Relaxed surfaces of LuOAt (P4/nmm)

Miller indices refer to the conventional cell with roughly a = 3.9 Å, c = 9.1 Å. A slab's termination, or an adsorbate's site, needn't be the most stable one. Unless it was free, the lattice is the bulk crystal's, which may come from another functional.

A (001) slab (4 At, 4 Lu and 4 O atoms), relaxed in r2SCAN+rVV10:
12
Lattice="3.862 0 0 0 3.862 0 0 0 30.4283" pbc="T T F"
At 2.897 2.897 7.436
Lu 0.966 0.966 9.429
O 2.897 0.966 10.479
O 0.966 2.897 10.479
Lu 2.897 2.897 11.53
At 0.966 0.966 13.522
At 2.897 2.897 16.907
Lu 0.966 0.966 18.898
O 2.897 0.966 19.949
O 0.966 2.897 19.949
Lu 2.897 2.897 21
At 0.966 0.966 22.992

A (001) slab (6 At, 6 Lu and 6 O atoms), relaxed in r2SCAN+rVV10 with the first 6 atoms held:
18
Lattice="3.862 0 0 0 3.862 0 0 0 39.5892" pbc="T T F"
At 2.897 2.897 16.781
Lu 0.966 0.966 18.749
O 2.897 0.966 19.795
O 0.966 2.897 19.795
Lu 2.897 2.897 20.84
At 0.966 0.966 22.808
At 2.897 2.897 7.323
Lu 0.966 0.966 9.315
O 2.897 0.966 10.365
O 0.966 2.897 10.365
Lu 2.897 2.897 11.416
At 0.966 0.966 13.404
At 2.897 2.897 26.186
Lu 0.966 0.966 28.174
O 2.897 0.966 29.224
O 0.966 2.897 29.224
Lu 2.897 2.897 30.274
At 0.966 0.966 32.266
